Relaxed surfaces of ScGe2 (Cmcm)

Miller indices refer to the conventional cell with roughly a = 3.9 Å, b = 14.8 Å, c = 3.8 Å. A slab's termination, or an adsorbate's site, needn't be the most stable one. Unless it was free, the lattice is the bulk crystal's, which may come from another functional.

A (151) slab (24 Ge and 12 Sc atoms), relaxed in r2SCAN:
36
Lattice="5.4085 0 0 -1.4861 10.1319 0 0 0 26.871" pbc="T T F"
Ge 3.399 5.785 7.789
Sc 0.703 5.39 8.144
Ge -0.603 7.926 8.427
Ge 1.999 7.936 8.445
Sc 2.063 0.383 9.019
Ge 0.854 2.942 9.184
Ge 4.757 1.053 9.274
Sc 3.514 3.632 9.909
Ge -0.628 6.238 10.45
Ge 2.156 6.188 10.406
Sc 3.436 8.778 10.862
Ge 0.725 9.291 11.425
Ge 3.51 1.356 11.521
Sc 0.781 1.844 11.931
Ge -0.571 4.32 12.405
Ge 2.135 4.374 12.463
Sc 0.771 6.925 12.942
Ge 3.489 7.452 13.357
Ge -0.624 9.627 13.514
Sc 3.58 0.022 13.929
Ge 2.216 2.574 14.408
Ge 4.922 2.628 14.465
Sc 3.57 5.104 14.94
Ge 0.842 5.592 15.35
Ge 2.14 7.788 15.446
Sc -0.571 8.302 16.009
Ge 4.979 0.71 16.421
Ge 2.195 0.759 16.465
Sc 0.837 3.316 16.962
Ge -0.406 5.895 17.597
Ge 3.497 4.005 17.687
Sc 2.288 6.565 17.852
Ge 0.866 9.143 18.426
Ge 3.468 9.154 18.444
Sc 3.648 1.557 18.727
Ge 0.952 1.162 19.082
